Relaxed structures from a DFT study of the hcp Ru(0001) / Al-terminated θ-CuAl2(110) junction

They can include metastable forms and reference structures, such as a clean host or a free molecule. Learned potentials proposed many of the starting structures, and made any amorphous part.

The stack (Al10Cu6Ru15), relaxed in r2SCAN under constraints:
31
Lattice="4.7796 0 0 -2.4273 4.1171 0 0 0 34" pbc="T T F"
Ru 3.187 0.001 6.5
Ru 0.785 1.374 6.5
Ru -1.617 2.746 6.5
Ru 2.376 1.371 8.611
Ru -0.026 2.743 8.611
Ru 2.351 4.116 8.611
Ru 3.187 0.006 10.712
Ru 0.789 1.376 10.712
Ru 3.161 2.744 10.732
Ru 2.392 1.398 12.841
Ru -0.056 2.754 12.811
Ru -2.404 4.096 12.811
Ru 0.731 1.398 14.823
Ru 0.808 4.085 14.823
Ru 3.159 2.741 15.479
Al 1.992 0.699 16.813
Cu -0.399 0.697 17.141
Cu 0.777 2.756 17.141
Al -1.613 2.756 18.089
Al 3.17 0.021 19.332
Al 0.808 1.37 19.332
Al -1.617 2.748 20.72
Cu -0.402 0.69 21.47
Cu 0.772 2.75 21.47
Al 1.987 0.692 22.266
Al -0.456 2.088 23.613
Al 2.004 3.413 23.613
Al 1.987 0.692 24.96
Cu -0.402 0.692 25.766
Cu 0.774 2.75 25.766
Al -1.616 2.75 26.571

The stack (Al10Cu6Ru15), relaxed in r2SCAN under constraints:
31
Lattice="4.7796 0 0 -2.4273 4.1171 0 0 0 34" pbc="T T F"
Ru 3.187 0.001 6.5
Ru 0.785 1.374 6.5
Ru -1.617 2.746 6.5
Ru 2.376 1.371 8.611
Ru -0.026 2.743 8.611
Ru 2.351 4.116 8.611
Ru 3.193 0.003 10.733
Ru 0.781 1.373 10.71
Ru 3.159 2.747 10.709
Ru 4.752 0.001 12.84
Ru 2.383 1.343 12.811
Ru -0.022 2.773 12.808
Ru 0.807 1.44 14.822
Ru 3.182 2.705 14.823
Ru 3.201 0.007 15.504
Al 0.795 0.014 16.833
Cu -0.414 2.073 17.121
Cu 1.975 2.071 17.148
Al 3.188 0.014 18.089
Al 0.777 1.395 19.33
Al -1.603 2.749 19.328
Al 3.196 0.011 20.716
Cu 0.805 0.011 21.463
Cu 1.982 2.069 21.462
Al -0.408 2.071 22.252
Al 2.036 0.675 23.599
Al 1.928 3.467 23.599
Al -0.408 2.071 24.946
Cu 0.806 0.012 25.751
Cu 1.982 2.071 25.751
Al 3.195 0.012 26.557

One of the parted halves (Ru15), relaxed in r2SCAN with the first 6 atoms held:
15
Lattice="4.7796 0 0 -2.4273 4.1171 0 0 0 34" pbc="T T F"
Ru 3.187 0.001 6.5
Ru 0.785 1.374 6.5
Ru -1.617 2.746 6.5
Ru 2.376 1.371 8.611
Ru -0.026 2.743 8.611
Ru 2.351 4.116 8.611
Ru 0.784 1.371 10.722
Ru 3.161 2.744 10.722
Ru 0.759 4.116 10.722
Ru 2.377 1.371 12.85
Ru -0.025 2.744 12.849
Ru 2.352 4.116 12.85
Ru 3.189 0.003 14.875
Ru 0.786 1.375 14.874
Ru -1.616 2.748 14.874

One of the parted halves (Al10Cu6), relaxed in r2SCAN with the first 7 atoms held:
16
Lattice="4.7796 0 0 -2.4273 4.1171 0 0 0 34" pbc="T T F"
Al 1.987 0.692 22.266
Al -0.456 2.088 23.613
Al 2.004 3.413 23.613
Al 1.987 0.692 24.96
Cu -0.402 0.692 25.766
Cu 0.774 2.75 25.766
Al -1.616 2.75 26.571
Al 1.981 0.696 16.666
Cu -0.409 0.696 17.2
Cu 0.766 2.754 17.2
Al 3.155 2.753 17.946
Al 3.159 0.022 19.346
Al 0.805 1.366 19.344
Al -1.618 2.751 20.68
Cu -0.404 0.692 21.478
Cu 0.773 2.75 21.479
